Relaxed crystal structures

Ag5PS4Cl2 (Amm2), relaxed in r2SCAN:
{"group": "Amm2", "cell": {"a": 7.421, "b": 11.224, "c": 6.21}, "sites": [["Ag", "2a", 0, 0, 0], ["Ag", "8f", 0.2804, 0.1944, 0.4562], ["P", "2b", 0.5, 0, 0.0544], ["S", "4c", 0.2721, 0, 0.2465], ["S", "4e", 0.5, 0.1463, 0.8523], ["Cl", "4d", 0, 0.1698, 0.7052]]}

La5S4Cl (I4/m), relaxed in r2SCAN:
{"group": "I4/m", "cell": {"a": 9.298, "c": 5.886}, "sites": [["Cl", "2a", 0, 0, 0], ["S", "8h", 0.2012, 0.3978, 0], ["La", "2b", 0, 0, 0.5], ["La", "8h", 0.3084, 0.1019, 0]]}

La4LuS4Cl (I4/m), relaxed in r2SCAN:
{"group": "I4/m", "cell": {"a": 9.124, "c": 5.828}, "sites": [["Cl", "2a", 0, 0, 0], ["S", "8h", 0.2205, 0.4004, 0], ["Lu", "2b", 0, 0, 0.5], ["La", "8h", 0.3117, 0.0953, 0]]}

La4LuS4Cl (R-3m), no spin, relaxed in r2SCAN:
{"group": "R-3m", "cell": {"a": 4.033, "c": 51.403}, "sites": [["Cl", "3a", 0, 0, 0], ["Lu", "3b", 0, 0, 0.5], ["La", "6c", 0, 0, 0.1027], ["La", "6c", 0, 0, 0.2966], ["S", "6c", 0, 0, 0.1944], ["S", "6c", 0, 0, 0.4027]]}

La5OsS3Cl (R3m), relaxed in r2SCAN:
{"group": "R3m", "cell": {"a": 4.177, "c": 52.823}, "sites": [["Cl", "3a", 0, 0, 0], ["La", "3a", 0, 0, 0.7118], ["Os", "3a", 0, 0, 0.4052], ["La", "3a", 0, 0, 0.1032], ["S", "3a", 0, 0, 0.808], ["La", "3a", 0, 0, 0.5056], ["S", "3a", 0, 0, 0.2044], ["La", "3a", 0, 0, 0.9043], ["S", "3a", 0, 0, 0.6019], ["La", "3a", 0, 0, 0.2976]]}

La5OsS3Cl (Cm), no spin, relaxed in r2SCAN:
{"group": "Cm", "cell": {"a": 13.355, "b": 6.036, "c": 9.395, "beta": 135.4}, "sites": [["Cl", "2a", 0, 0, 0], ["Os", "2a", 0.4007, 0, 0.2008], ["S", "2a", 0.2085, 0, 0.6089], ["S", "2a", 0.5992, 0, 0.8105], ["S", "2a", 0.8058, 0, 0.4196], ["La", "2a", 0.5003, 0, 0.0185], ["La", "2a", 0.1236, 0, 0.8275], ["La", "2a", 0.9, 0, 0.2168], ["La", "2a", 0.3137, 0, 0.4115], ["La", "2a", 0.674, 0, 0.571]]}

La4YS4Cl (C2/m), relaxed in r2SCAN:
{"group": "C2/m", "cell": {"a": 13.699, "b": 4.082, "c": 10.093, "beta": 119.72}, "sites": [["Cl", "2a", 0, 0, 0], ["Y", "2c", 0, 0, 0.5], ["La", "4i", 0.2023, 0, 0.308], ["La", "4i", 0.3902, 0, 0.0994], ["S", "4i", 0.1948, 0, 0.7855], ["S", "4i", 0.4093, 0, 0.5973]]}

La3S3Cl (R3c), relaxed in r2SCAN:
{"group": "R3c", "cell": {"a": 12.427, "c": 7.811}, "sites": [["La", "18b", 0.8141, 0.048, 0.4167], ["Cl", "6a", 0, 0, 0.0717], ["S", "18b", 0.8734, 0.2719, 0.6133]]}

La4GdS4Cl (C2/m), relaxed in r2SCAN:
{"group": "C2/m", "cell": {"a": 13.66, "b": 4.093, "c": 10.182, "beta": 119.85}, "sites": [["Cl", "2a", 0, 0, 0], ["Gd", "2c", 0, 0, 0.5], ["La", "4i", 0.2027, 0, 0.3088], ["La", "4i", 0.3909, 0, 0.1011], ["S", "4i", 0.1968, 0, 0.7883], ["S", "4i", 0.4077, 0, 0.598]]}
